Relaxed surfaces of LiO2Al7N6 (P2/m)

Miller indices refer to the conventional cell with roughly a = 5.0 Å, b = 3.1 Å, c = 21.6 Å, beta = 90.5°. A slab's termination, or an adsorbate's site, needn't be the most stable one. Unless it was free, the lattice is the bulk crystal's, which may come from another functional.

A (011) slab (56 Al, 8 Li, 48 N and 16 O atoms), relaxed in PBEsol:
128
Lattice="4.9895 0 0 -0.1914 21.8015 0 0 0 26.0622" pbc="T T F"
N 3.937 13.362 7.048
Li 4.055 1.782 7.121
Al 0.713 13.505 7.264
N 1.444 15.152 7.325
O 0.741 1.377 7.38
Al 3.213 14.943 7.49
N 3.309 5.062 7.591
Al 1.533 5.179 7.803
N 0.827 6.844 7.843
N 3.966 18.749 7.89
Al 4.04 6.653 8.001
Al 0.737 18.827 8.106
O 1.528 20.354 8.06
N 3.381 10.368 8.303
Al 3.384 12.21 8.389
N 1.384 12.257 8.444
Al 3.216 20.3 8.36
Al 1.585 10.423 8.494
Al 1.44 2.141 8.725
O 3.233 2.321 8.748
Al 0.837 15.817 8.945
N 0.823 3.948 9.001
Al 3.915 3.949 8.956
N 3.922 15.817 8.976
Al 3.343 17.584 9.221
N 1.439 17.587 9.255
Al 1.458 7.521 9.448
N 3.356 7.533 9.492
N 0.864 9.298 9.737
Al 3.963 9.316 9.679
Li 0.767 21.252 9.744
O 3.73 21.037 9.85
Li 4.009 1.182 10.126
N 3.904 12.9 10.124
Al 0.809 12.908 10.154
O 1.033 1.252 10.262
N 1.411 14.697 10.385
Al 3.317 14.677 10.404
Al 1.451 4.642 10.662
N 3.36 4.648 10.663
N 0.876 6.438 10.918
Al 3.956 6.424 10.922
N 3.911 18.254 10.92
Al 0.817 18.245 10.954
O 1.447 19.905 11.135
Al 3.234 19.998 11.234
Al 1.48 9.944 11.405
N 3.403 9.943 11.387
N 1.393 11.826 11.565
Al 3.328 11.821 11.558
Al 1.559 1.812 11.834
O 3.345 1.902 11.862
N 0.874 3.554 12.093
Al 3.971 3.556 12.066
N 3.914 15.349 12.057
Al 0.829 15.35 12.063
N 1.421 17.125 12.323
Al 3.324 17.123 12.325
Al 1.477 7.105 12.573
N 3.378 7.11 12.586
N 0.886 8.888 12.834
Al 3.98 8.892 12.821
O 3.732 20.563 12.833
Li 0.768 20.682 12.857
Li 4.03 0.679 13.205
O 1.066 0.798 13.229
Al 0.818 12.469 13.242
N 3.912 12.473 13.228
N 1.42 14.252 13.476
Al 3.321 14.257 13.489
Al 1.474 4.238 13.738
N 3.377 4.237 13.739
N 0.884 6.013 14.005
Al 3.969 6.011 13.999
Al 0.827 17.805 13.996
N 3.924 17.807 13.969
O 1.453 19.459 14.2
Al 3.239 19.549 14.228
Al 1.47 9.541 14.505
N 3.405 9.535 14.497
N 1.395 11.418 14.675
Al 3.318 11.417 14.657
Al 1.564 1.363 14.828
O 3.351 1.457 14.927
N 0.887 3.108 15.142
Al 3.981 3.116 15.108
Al 0.842 14.938 15.14
N 3.923 14.924 15.144
N 1.438 16.713 15.399
Al 3.347 16.72 15.401
Al 1.481 6.684 15.659
N 3.387 6.665 15.677
O 3.765 20.11 15.8
N 0.894 8.461 15.939
Al 3.989 8.453 15.909
Li 0.789 20.18 15.936
O 1.068 0.325 16.212
Li 4.031 0.11 16.319
N 3.934 12.064 16.325
Al 0.835 12.045 16.383
N 1.442 13.829 16.57
Al 3.34 13.841 16.615
Al 1.455 3.778 16.841
N 3.359 3.775 16.807
N 0.876 5.544 17.087
Al 3.961 5.544 17.117
Al 0.883 17.413 17.106
N 3.975 17.413 17.061
O 1.565 19.04 17.314
Al 3.358 19.221 17.337
N 3.414 9.105 17.618
Al 3.213 10.939 17.568
Al 1.582 1.061 17.703
Al 1.414 9.151 17.673
N 1.417 10.994 17.759
O 3.271 1.008 18.003
Al 4.061 2.535 17.957
Al 0.758 14.708 18.061
N 0.832 2.612 18.172
N 3.971 14.517 18.22
Al 3.265 16.182 18.259
N 1.489 16.3 18.471
Al 1.585 6.419 18.573
N 3.354 6.21 18.737
O 4.057 19.984 18.682
Al 4.085 7.857 18.798
Li 0.743 19.58 18.942
N 0.861 8 19.014
